Relaxed structures from a DFT study of a regular O atom near the interface of amorphous Al2O3 on amorphous InGa3Zn2O8

They can include metastable forms and reference structures, such as a clean host or a free molecule. Learned potentials proposed many of the starting structures, and made any amorphous part.

A reaction's end (Al52Ga30HIn10O158Zn20, charge +1), relaxed in r2SCAN:
271
Lattice="11 0 0 0 11 0 0 0 25.3497" pbc="T T T"
Ga 8.358 3.896 0.232
O 7.864 9.367 0.225
O 0.28 9.895 0.289
In 2.506 3.895 0.442
Zn 7.556 0.317 0.719
Zn 3.595 0.672 0.695
O 5.593 7.181 0.698
Ga 9.582 9.082 0.934
Ga 5.537 5.225 0.964
Ga 3.438 7.332 1.008
O 8.939 5.462 1.143
O 5.787 3.189 1.213
O 3.679 5.459 1.165
O 1.514 7.716 1.202
In 10.978 6.182 1.258
O 8.974 2.821 1.619
O 2.986 2.286 1.685
Zn 10.919 2.862 1.708
O 3.289 10.093 1.733
O 0.356 0.981 1.77
Zn 1.44 9.691 1.908
O 8.978 10.547 2.139
O 6.265 0.345 2.186
O 0.779 4.458 2.334
O 9.861 7.789 2.334
Ga 6.031 2.089 2.624
O 6.007 5.509 2.797
Zn 8.292 6.404 2.754
O 3.932 7.814 2.783
O 7.247 7.999 3.088
Ga 10.284 0.369 3.162
Zn 8.678 3.685 3.275
Ga 5.618 7.282 3.342
Ga 2.816 2.009 3.466
Ga 3.851 9.862 3.454
In 7.282 10.01 3.474
O 0.373 9.824 3.604
O 4.642 2.539 3.869
O 7.272 2.452 3.946
Zn 4.765 4.573 3.894
O 0.946 6.717 3.881
Ga 10.703 8.066 3.969
O 2.861 0.34 4.136
Ga 1.264 4.814 4.084
O 10.014 1.854 4.277
O 8.723 5.252 4.298
Zn 2.793 7.136 4.321
O 5.416 9.777 4.409
O 1.75 2.947 4.59
O 3.108 5.212 4.678
O 8.655 10.684 4.93
O 2.95 8.91 5.043
Zn 1.596 10.338 5.126
Ga 8.319 1.531 5.206
O 5.164 7.228 5.168
Ga 5.496 2.46 5.561
O 5.91 4.27 5.612
O 10.05 8.011 5.657
Zn 10.724 2.904 5.847
O 0.53 4.705 5.836
Ga 4.617 8.859 5.977
O 6.668 1.169 6.136
In 7.821 5.004 6.203
Zn 4.815 5.85 6.399
O 8.77 2.884 6.484
In 2.449 3.866 6.534
Zn 10.76 6.332 6.602
O 4.056 2.439 6.739
In 9.13 9.585 6.694
O 0.569 10.306 6.703
O 4.541 10.456 7.004
O 7.099 9.172 7.221
O 0.964 2.454 7.435
Ga 6.321 10.82 7.385
O 9.189 5.765 7.489
O 1.332 7.061 7.509
O 6.324 6.014 7.644
Zn 1.547 0.6 7.737
O 3.656 5.093 7.745
O 4.225 8.057 7.786
Ga 0.863 8.761 7.784
O 8.851 0.271 8.071
In 8.034 2.228 8.445
Ga 4.454 1.924 8.451
O 10.124 8.906 8.504
O 6.13 1.163 8.713
Zn 2.919 6.722 8.679
Ga 3.872 9.79 8.682
In 6.193 7.825 8.769
O 3.149 0.752 8.904
Ga 5.458 4.833 8.932
O 2.042 9.534 8.918
O 7.134 3.999 9.086
Ga 0.373 2.737 9.2
Zn 8.79 5.134 9.245
O 9.649 3.222 9.501
O 0.244 0.886 9.732
O 4.519 3.296 9.669
O 5.486 9.694 9.653
O 1.641 3.954 9.784
Ga 9.598 10.921 9.766
O 4.88 6.305 9.95
Ga 9.52 7.915 9.925
O 7.798 7.32 9.98
O 10.11 6.244 10.341
Zn 1.902 0.056 10.357
Zn 6.304 0.236 10.567
O 8.215 0.987 10.574
O 2.205 6.95 10.639
Ga 3.092 3.346 10.811
O 9.794 9.481 11.007
In 0.811 5.433 11.115
O 2.99 9.845 11.34
O 2.461 1.766 11.541
In 9.147 2.589 11.613
Zn 7.806 6.322 11.711
Ga 4.389 6.398 11.729
O 0.001 3.541 11.928
Ga 2.203 8.332 11.908
O 3.503 4.691 12.029
O 5.329 1.038 12.066
O 8.233 4.469 12.099
O 6.051 6.906 12.405
Zn 3.677 0.198 12.529
O 10.29 1.116 12.838
Ga 1.083 1.554 12.807
Ga 9.841 9.108 12.849
O 3.492 7.502 12.99
O 8.496 7.829 12.982
O 0.632 8.35 12.995
O 0.681 5.657 13.246
Ga 6.187 1.892 13.4
O 1.977 0.087 13.54
Ga 6.727 8.245 13.521
O 5.991 3.706 13.624
Al 0.088 4.071 13.621
O 8.03 2.162 13.694
Zn 4.112 4.16 13.744
Al 7.839 4.127 13.775
O 6.571 10.043 13.766
O 1.302 2.868 14.052
Al 0.729 7.064 14.251
O 9.714 10.034 14.445
Ga 9.475 0.958 14.59
O 9.588 4.096 14.555
O 7.497 5.617 14.753
Al 3.756 7.527 14.813
O 4.206 5.718 15.003
O 5.557 1.4 15.143
O 5.788 7.62 15.093
O 3.402 9.319 15.116
Al 2.035 10.485 15.174
O 2.103 6.821 15.277
O 10.358 7.274 15.311
Al 6.483 10.839 15.302
O 3.291 3.447 15.509
Al 5.883 5.806 15.583
Al 8.791 6.492 15.677
Al 1.511 2.534 15.821
O 8.07 0.382 15.928
O 10.551 1.958 15.878
Al 2.573 5.165 15.874
Al 9.985 8.986 15.939
O 2.323 0.981 16.064
H 7.496 2.579 16.083
O 0.873 4.31 16.08
O 8.301 8.202 16.102
O 0.7 9.664 16.057
Al 4.774 2.704 16.19
Al 10.089 3.721 16.329
O 5.853 4.127 16.43
O 5.785 9.804 16.515
Al 6.625 8.212 16.756
Al 4.119 9.373 16.763
O 7.922 2.769 16.935
O 9.005 5.136 16.86
O 4.145 7.659 17.033
O 6.732 6.35 17.18
Al 7.327 4.514 17.369
Al 8.015 1.061 17.564
O 2.754 5.319 17.619
O 2.936 10.2 17.646
O 4.376 1.952 17.694
O 1.602 2.579 17.817
Al 1.195 9.605 17.798
Al 2.737 1.022 17.949
O 10.29 9.083 18.136
O 10.221 3.399 18.168
Al 2.991 6.993 18.175
O 1.496 7.923 18.226
Al 1.394 4.359 18.334
O 6.578 0.539 18.383
O 9.447 0.772 18.501
O 6.941 8.521 18.488
O 0.972 0.22 18.588
Al 10.979 1.817 18.552
O 0.213 5.655 18.565
Al 10.858 7.379 18.95
Al 9.558 4.985 18.986
Al 7.352 6.833 18.964
O 7.603 4.733 19.085
O 9.1 6.806 19.064
Al 5.203 1.517 19.249
Al 9.569 10.206 19.377
Al 6.448 9.993 19.497
O 4.763 9.325 19.625
O 3.461 0.914 19.694
O 3.56 6.787 19.808
O 6.054 2.87 20.15
O 2 4.247 20.08
O 6.056 6.412 20.099
O 8.075 10.1 20.25
O 0.542 1.911 20.261
Al 1.078 0.159 20.489
Al 6.222 4.665 20.548
Al 4.984 7.811 20.634
O 2.166 9.724 20.585
O 5.773 0.423 20.665
O 9.886 4.668 20.703
O 0.285 7.449 20.671
Al 3.849 10.432 20.703
O 10.546 10.313 20.798
Al 3.043 5.489 20.862
Al 1.401 3.03 21.256
O 4.466 4.576 21.399
Al 6.659 1.774 21.513
Al 1.809 8.144 21.546
O 6.362 8.64 21.492
Al 0.146 5.803 21.578
O 3.686 8.231 21.886
Al 7.719 9.587 21.915
O 8.338 2.334 21.976
O 7.271 4.864 22.038
O 1.906 6.255 21.962
Al 8.945 4.185 22.157
O 1.103 0.409 22.282
O 2.776 2.44 22.26
O 0.536 3.995 22.416
O 3.988 10.918 22.506
Al 10.724 10.182 22.616
Al 4.217 3.376 22.682
O 9.194 9.053 22.74
O 9.866 6.02 22.791
O 7.195 0.113 22.858
O 5.705 2.439 22.863
O 0.905 8.823 23.046
Al 2.568 0.823 23.066
Al 6.649 5.762 23.446
O 5.083 6.4 23.37
Al 8.546 1.384 23.487
Al 4.282 7.912 23.49
Al 5.457 10.813 23.537
Al 9.328 7.465 23.567
O 10.037 0.481 23.892
O 9.325 3.729 23.942
O 7.648 7.114 24.032
Al 0.091 3.969 24.087
O 5.482 9.136 24.11
O 4.102 3.486 24.439
O 2.962 8.018 24.647
O 2.153 0.553 24.718
Al 5.756 2.592 24.786
O 6.689 4.58 24.827
Al 1.131 8.386 24.796
O 5.171 0.86 24.922
O 7.581 1.918 24.884
O 0.966 5.173 25.011
O 10.342 7.7 25.004
O 0.564 2.6 25.101
Al 6.654 8.195 25.069
Al 0.448 0.754 25.254

A reaction's end (Al52Ga30HIn10O158Zn20, charge +1), relaxed in r2SCAN:
271
Lattice="11 0 0 0 11 0 0 0 25.3497" pbc="T T T"
Ga 8.349 3.898 0.234
O 7.858 9.371 0.217
O 0.27 9.896 0.288
In 2.498 3.899 0.447
Zn 7.549 0.318 0.716
Zn 3.584 0.672 0.692
O 5.583 7.195 0.685
Ga 9.575 9.083 0.93
Ga 5.53 5.234 0.958
Ga 3.439 7.343 1
O 8.94 5.465 1.139
O 5.782 3.192 1.211
O 3.674 5.467 1.156
O 1.513 7.72 1.19
In 10.978 6.185 1.252
O 8.968 2.823 1.618
O 2.981 2.285 1.683
Zn 10.913 2.858 1.71
O 3.285 10.088 1.726
O 0.348 0.978 1.773
Zn 1.433 9.695 1.905
O 8.974 10.547 2.136
O 6.266 0.349 2.191
O 0.784 4.455 2.322
O 9.861 7.79 2.329
Ga 6.036 2.094 2.622
Zn 8.29 6.405 2.749
O 6.007 5.518 2.789
O 3.931 7.812 2.78
O 7.25 8.002 3.082
Ga 10.277 0.365 3.168
Zn 8.681 3.688 3.275
Ga 5.62 7.29 3.344
Ga 3.85 9.855 3.446
Ga 2.822 2.006 3.465
In 7.287 10.012 3.478
O 0.373 9.822 3.604
O 4.645 2.546 3.865
O 7.274 2.461 3.947
Zn 4.775 4.581 3.897
O 0.944 6.713 3.865
Ga 10.702 8.063 3.966
O 2.866 0.336 4.132
Ga 1.265 4.81 4.073
O 10.014 1.863 4.275
O 8.726 5.256 4.296
Zn 2.789 7.132 4.313
O 5.417 9.754 4.395
O 1.751 2.944 4.584
O 3.108 5.21 4.669
O 8.676 10.685 4.925
O 2.949 8.902 5.041
Zn 1.6 10.333 5.124
Ga 8.323 1.533 5.205
O 5.171 7.216 5.171
Ga 5.507 2.461 5.553
O 5.916 4.273 5.614
O 10.06 8.01 5.658
Zn 10.728 2.907 5.847
O 0.531 4.706 5.825
Ga 4.617 8.845 5.971
O 6.668 1.149 6.104
In 7.828 5.004 6.202
Zn 4.818 5.851 6.417
O 8.771 2.88 6.494
In 2.461 3.872 6.518
Zn 10.769 6.331 6.602
O 4.065 2.44 6.727
In 9.155 9.594 6.703
O 0.573 10.296 6.704
O 4.554 10.443 6.987
O 7.125 9.175 7.222
O 0.983 2.463 7.43
Ga 6.33 10.816 7.371
O 9.198 5.76 7.488
O 1.345 7.048 7.511
Zn 1.545 0.598 7.733
O 3.651 5.091 7.749
O 6.334 6.006 7.657
O 4.237 8.044 7.784
Ga 0.872 8.746 7.786
O 8.882 0.277 8.085
Ga 4.463 1.925 8.438
In 8.062 2.236 8.47
O 10.138 8.887 8.511
O 6.149 1.174 8.687
Zn 2.914 6.705 8.711
Ga 3.886 9.782 8.666
In 6.205 7.828 8.766
O 3.166 0.739 8.877
O 2.059 9.519 8.91
Ga 5.481 4.836 8.953
O 7.161 4.006 9.121
Ga 0.407 2.743 9.194
Zn 8.802 5.153 9.25
O 9.692 3.244 9.519
O 5.507 9.704 9.632
O 0.28 0.885 9.711
O 4.535 3.298 9.655
O 1.637 3.962 9.835
Ga 9.622 10.941 9.787
Ga 9.522 7.92 9.942
O 4.871 6.307 9.959
O 7.798 7.322 9.993
Zn 1.933 0.034 10.339
O 10.096 6.246 10.385
Zn 6.338 0.246 10.531
O 8.242 1.03 10.568
O 2.179 6.92 10.679
Ga 3.12 3.361 10.811
O 9.789 9.489 11.019
In 0.774 5.406 11.201
O 3.009 9.81 11.323
O 2.523 1.748 11.492
In 9.194 2.639 11.617
Zn 7.824 6.313 11.726
Ga 4.393 6.395 11.747
Ga 2.198 8.319 11.927
O 5.365 1.026 12.03
O 0.013 3.562 12.07
O 8.216 4.459 12.138
O 3.555 4.674 12.051
O 6.06 6.873 12.427
Zn 3.728 0.157 12.502
O 10.383 1.029 12.693
Ga 1.158 1.543 12.741
Ga 9.836 9.124 12.87
O 3.503 7.507 13.008
O 8.488 7.855 12.995
O 0.622 8.371 13.028
O 0.681 5.671 13.313
Ga 6.223 1.858 13.373
O 2.029 0.058 13.511
Ga 6.715 8.214 13.543
O 8.084 2.048 13.682
O 6.046 3.658 13.673
Al 0.171 4.079 13.842
Zn 4.167 4.15 13.765
Al 7.854 4.125 13.828
O 6.484 10.009 13.775
O 1.363 2.771 14.033
Al 0.722 7.089 14.297
Ga 9.66 0.975 14.421
O 9.656 10.08 14.484
O 9.542 4.02 14.586
O 7.509 5.627 14.798
Al 3.768 7.521 14.839
O 4.216 5.712 15.014
O 5.452 1.374 15.075
O 5.786 7.621 15.128
O 3.442 9.314 15.156
Al 2.079 10.48 15.154
O 2.111 6.84 15.3
O 10.344 7.301 15.348
Al 6.273 10.798 15.286
O 3.307 3.447 15.509
H 7.742 1.447 15.552
Al 5.887 5.804 15.637
O 10.547 1.888 15.837
Al 1.544 2.525 15.804
O 0.834 4.292 15.846
Al 2.545 5.15 15.849
Al 8.779 6.517 15.752
O 7.845 0.547 15.931
Al 9.996 9.002 15.985
O 0.719 9.67 16.023
O 2.347 0.967 16.053
O 8.296 8.253 16.123
Al 4.792 2.708 16.183
Al 9.87 3.575 16.368
O 5.849 4.127 16.476
O 5.757 9.793 16.584
Al 6.636 8.217 16.791
Al 4.1 9.325 16.842
O 9.038 5.174 16.924
O 8.126 2.854 16.973
O 4.108 7.61 17.055
O 6.754 6.37 17.191
Al 7.365 4.434 17.37
O 2.644 5.282 17.6
Al 7.97 1.248 17.657
O 4.392 1.938 17.679
O 2.922 10.207 17.661
O 1.621 2.577 17.763
Al 1.192 9.628 17.771
Al 2.754 1.031 17.925
O 10.262 9.127 18.083
O 10.389 3.458 18.18
Al 2.913 6.949 18.159
O 1.467 7.956 18.227
O 6.578 0.578 18.429
Al 1.288 4.331 18.365
O 9.449 0.814 18.469
Al 0.011 1.81 18.542
O 6.931 8.52 18.523
O 0.961 0.222 18.579
O 0.208 5.719 18.58
Al 9.552 5.05 18.96
Al 7.334 6.816 18.974
Al 10.838 7.423 18.962
O 7.594 4.771 19.094
O 9.085 6.859 19.084
Al 5.189 1.526 19.255
Al 9.56 10.252 19.351
O 4.719 9.342 19.581
Al 6.435 9.971 19.556
O 3.438 0.94 19.687
O 3.522 6.772 19.783
O 1.962 4.24 20.086
O 6.027 6.419 20.112
O 6.055 2.872 20.153
O 8.083 10.176 20.25
O 0.548 1.907 20.25
Al 1.081 0.16 20.481
Al 6.213 4.669 20.548
Al 4.945 7.821 20.584
O 2.171 9.737 20.596
O 5.723 0.426 20.684
O 9.875 4.692 20.678
O 0.272 7.48 20.68
Al 3.849 10.461 20.694
O 10.548 10.31 20.773
Al 3.021 5.48 20.852
Al 1.383 3.023 21.267
O 4.446 4.57 21.394
O 6.352 8.724 21.376
Al 6.65 1.771 21.52
Al 1.804 8.153 21.542
Al 0.129 5.815 21.56
O 3.685 8.212 21.869
Al 7.722 9.618 21.9
O 8.333 2.343 21.967
O 7.267 4.866 22.035
O 1.887 6.252 21.953
Al 8.949 4.196 22.143
O 1.083 0.422 22.276
O 2.76 2.445 22.273
O 0.492 3.982 22.41
O 3.966 10.916 22.511
Al 10.715 10.189 22.601
Al 4.205 3.38 22.686
O 9.185 9.06 22.725
O 7.186 0.133 22.847
O 9.853 6.02 22.781
O 5.694 2.442 22.866
O 0.9 8.835 23.043
Al 2.549 0.823 23.068
Al 6.648 5.76 23.443
O 5.083 6.4 23.363
Al 8.549 1.413 23.488
Al 4.276 7.907 23.477
Al 5.445 10.822 23.525
Al 9.323 7.471 23.555
O 10.026 0.486 23.888
O 9.31 3.722 23.94
O 7.641 7.124 24.013
Al 0.076 3.964 24.088
O 5.492 9.133 24.066
O 4.094 3.488 24.443
O 2.96 8.028 24.636
O 2.138 0.55 24.719
Al 5.745 2.59 24.788
O 6.685 4.59 24.831
Al 1.126 8.394 24.79
O 5.165 0.854 24.922
O 7.57 1.923 24.885
O 0.957 5.171 25.002
O 10.336 7.703 24.994
O 0.552 2.598 25.103
Al 6.648 8.202 25.054
Al 0.434 0.753 25.255

A reaction's end (Al52Ga30HIn10O158Zn20, charge +1), relaxed in HSE06:
271
Lattice="11 0 0 0 11 0 0 0 25.3497" pbc="T T T"
Ga 8.367 3.933 0.221
O 7.867 9.356 0.216
O 0.278 9.895 0.281
In 2.526 3.893 0.407
O 5.591 7.184 0.644
Zn 7.529 0.295 0.701
Zn 3.582 0.681 0.685
Ga 5.54 5.236 0.943
Ga 9.582 9.081 0.928
Ga 3.451 7.331 0.978
O 3.685 5.461 1.115
O 8.944 5.496 1.121
O 5.793 3.188 1.199
In 10.979 6.188 1.239
O 1.522 7.71 1.173
O 8.983 2.864 1.599
O 0.34 0.994 1.74
O 2.971 2.307 1.679
Zn 10.931 2.881 1.668
O 3.281 10.119 1.751
Zn 1.44 9.681 1.892
O 8.978 10.538 2.139
O 6.278 0.354 2.196
O 0.739 4.486 2.348
O 9.877 7.795 2.328
Ga 6.046 2.098 2.616
Zn 8.3 6.419 2.748
O 3.945 7.816 2.745
O 5.991 5.528 2.771
Ga 10.287 0.383 3.132
O 7.242 8.011 3.071
Zn 8.678 3.681 3.274
Ga 5.618 7.297 3.334
Ga 2.827 2.028 3.464
Ga 3.856 9.894 3.459
In 7.288 10.011 3.47
O 0.372 9.84 3.592
O 7.281 2.449 3.939
O 4.655 2.551 3.858
Zn 4.776 4.585 3.892
O 0.952 6.742 3.894
Ga 10.707 8.084 3.965
O 2.871 0.367 4.145
Ga 1.266 4.835 4.079
O 10.01 1.833 4.281
O 8.694 5.254 4.29
Zn 2.808 7.147 4.278
O 5.424 9.764 4.394
O 1.761 2.969 4.581
O 3.11 5.223 4.66
O 2.963 8.922 5.011
O 8.616 10.678 4.953
Zn 1.599 10.336 5.111
Ga 8.312 1.526 5.206
O 5.151 7.227 5.152
Ga 5.486 2.47 5.559
O 5.912 4.274 5.607
O 10.045 8.039 5.648
O 0.532 4.715 5.825
Zn 10.714 2.919 5.851
Ga 4.614 8.856 5.963
O 6.654 1.183 6.133
In 7.815 4.996 6.191
Zn 4.818 5.859 6.406
O 8.762 2.876 6.482
In 2.445 3.876 6.517
Zn 10.759 6.348 6.596
O 4.055 2.456 6.74
In 9.114 9.584 6.704
O 0.609 10.312 6.714
O 4.545 10.447 6.991
O 7.101 9.184 7.246
O 0.964 2.487 7.445
Ga 6.315 10.828 7.375
O 9.182 5.75 7.46
O 1.308 7.082 7.532
Zn 1.533 0.632 7.746
O 3.635 5.097 7.731
O 6.317 6.015 7.652
O 4.23 8.055 7.77
Ga 0.863 8.784 7.809
O 8.855 0.279 8.079
Ga 4.451 1.929 8.447
In 8.037 2.228 8.45
O 10.116 8.917 8.507
O 6.127 1.164 8.708
Zn 2.904 6.723 8.676
Ga 3.876 9.787 8.663
In 6.184 7.826 8.772
O 3.153 0.748 8.889
Ga 5.456 4.836 8.94
O 2.062 9.514 8.947
O 7.128 3.992 9.069
Ga 0.371 2.747 9.213
Zn 8.791 5.136 9.223
O 9.645 3.219 9.505
O 5.474 9.692 9.648
O 0.256 0.886 9.714
O 4.499 3.302 9.658
O 1.628 3.955 9.824
Ga 9.604 10.934 9.771
Ga 9.504 7.924 9.924
O 4.878 6.303 9.956
O 7.791 7.311 9.973
O 10.108 6.257 10.328
Zn 1.928 0.061 10.359
Zn 6.298 0.243 10.567
O 8.226 0.999 10.58
O 2.207 6.929 10.672
Ga 3.089 3.347 10.827
O 9.779 9.483 11.008
In 0.783 5.44 11.125
O 2.966 9.839 11.383
O 2.455 1.765 11.558
In 9.146 2.595 11.627
Zn 7.787 6.325 11.725
Ga 4.378 6.394 11.736
O 10.978 3.558 11.935
Ga 2.202 8.316 11.932
O 3.541 4.675 12.041
O 5.343 1.025 12.092
O 8.22 4.462 12.116
O 6.035 6.917 12.413
Zn 3.69 0.175 12.556
Ga 1.103 1.541 12.846
O 10.306 1.135 12.857
Ga 9.834 9.095 12.85
O 3.486 7.487 13.015
O 8.478 7.838 12.983
O 0.62 8.332 13.001
O 0.674 5.649 13.251
Ga 6.2 1.875 13.428
Ga 6.715 8.242 13.54
O 1.996 0.091 13.584
Al 0.077 4.064 13.625
O 8.04 2.15 13.702
O 6.006 3.685 13.659
Al 7.841 4.119 13.793
Zn 4.137 4.165 13.763
O 6.557 10.036 13.798
O 1.299 2.878 14.067
Al 0.725 7.05 14.258
O 9.709 10.034 14.439
Ga 9.475 0.961 14.598
O 9.588 4.095 14.572
O 7.5 5.608 14.775
Al 3.75 7.515 14.844
O 4.211 5.712 15.028
O 5.798 7.609 15.116
O 3.406 9.305 15.138
O 5.562 1.391 15.165
Al 2.047 10.477 15.213
O 2.097 6.797 15.284
O 10.348 7.266 15.307
Al 6.481 10.829 15.332
O 3.297 3.441 15.521
Al 5.887 5.801 15.606
Al 8.787 6.484 15.702
Al 1.508 2.534 15.836
O 8.069 0.379 15.943
O 10.55 1.96 15.884
Al 2.579 5.151 15.889
Al 9.984 8.979 15.917
O 2.319 0.985 16.081
H 7.5 2.568 16.108
O 0.877 4.302 16.11
O 8.312 8.197 16.121
O 0.689 9.656 16.065
Al 4.776 2.698 16.209
Al 10.095 3.714 16.34
O 5.854 4.122 16.452
O 5.785 9.787 16.537
Al 6.638 8.206 16.774
Al 4.121 9.354 16.79
O 9.008 5.123 16.877
O 7.918 2.758 16.96
O 4.125 7.637 17.03
O 6.745 6.342 17.191
Al 7.332 4.503 17.381
Al 8.008 1.047 17.583
O 2.743 5.307 17.631
O 2.916 10.193 17.628
O 4.378 1.938 17.706
O 1.603 2.569 17.827
Al 1.18 9.596 17.807
Al 2.736 1.015 17.955
O 10.244 3.405 18.179
Al 2.973 6.979 18.175
O 1.491 7.918 18.237
O 10.298 9.079 18.161
Al 1.367 4.351 18.325
O 6.58 0.519 18.405
O 9.457 0.778 18.496
O 6.936 8.497 18.509
O 0.968 0.212 18.595
Al 10.988 1.813 18.555
O 0.208 5.662 18.572
Al 9.56 4.989 18.991
Al 7.352 6.815 18.978
Al 10.852 7.38 18.962
O 7.601 4.73 19.095
O 9.097 6.799 19.074
Al 5.208 1.487 19.253
Al 9.588 10.221 19.377
O 4.734 9.32 19.589
Al 6.446 9.947 19.556
O 3.459 0.894 19.694
O 3.564 6.774 19.801
O 1.989 4.249 20.077
O 6.056 6.4 20.114
O 6.057 2.852 20.152
O 8.098 10.132 20.244
O 0.548 1.905 20.263
Al 1.082 0.157 20.489
Al 6.22 4.648 20.55
Al 4.973 7.806 20.6
O 2.156 9.715 20.586
O 5.766 0.409 20.678
O 9.886 4.665 20.707
O 0.283 7.44 20.679
Al 3.839 10.41 20.699
O 10.552 10.315 20.802
Al 3.045 5.479 20.855
Al 1.405 3.029 21.249
O 4.463 4.556 21.393
O 6.373 8.705 21.375
Al 6.668 1.76 21.507
Al 1.805 8.139 21.54
Al 0.154 5.793 21.574
O 3.695 8.245 21.863
Al 7.737 9.605 21.898
O 8.34 2.334 21.973
O 7.272 4.853 22.036
O 1.917 6.257 21.953
Al 8.944 4.179 22.151
O 1.102 0.405 22.281
O 2.774 2.434 22.255
O 0.547 3.999 22.407
O 3.98 10.915 22.499
Al 10.728 10.182 22.611
Al 4.225 3.351 22.666
O 9.196 9.053 22.728
O 7.206 0.117 22.844
O 9.882 6.014 22.793
O 5.707 2.41 22.858
O 0.904 8.82 23.04
Al 2.565 0.819 23.057
O 5.1 6.425 23.319
Al 6.651 5.765 23.43
Al 8.55 1.391 23.483
Al 4.287 7.926 23.468
Al 5.46 10.832 23.508
Al 9.342 7.465 23.551
O 10.036 0.481 23.882
O 9.328 3.726 23.934
O 7.655 7.121 23.992
Al 0.093 3.969 24.072
O 5.508 9.143 24.054
O 4.114 3.473 24.42
O 2.974 8.037 24.63
O 2.15 0.552 24.707
Al 5.764 2.576 24.78
O 6.694 4.596 24.821
Al 1.134 8.392 24.785
O 5.174 0.846 24.917
O 7.579 1.907 24.876
O 0.969 5.153 25.016
O 10.346 7.705 24.992
Al 6.66 8.196 25.029
O 0.571 2.598 25.074
Al 0.444 0.755 25.234
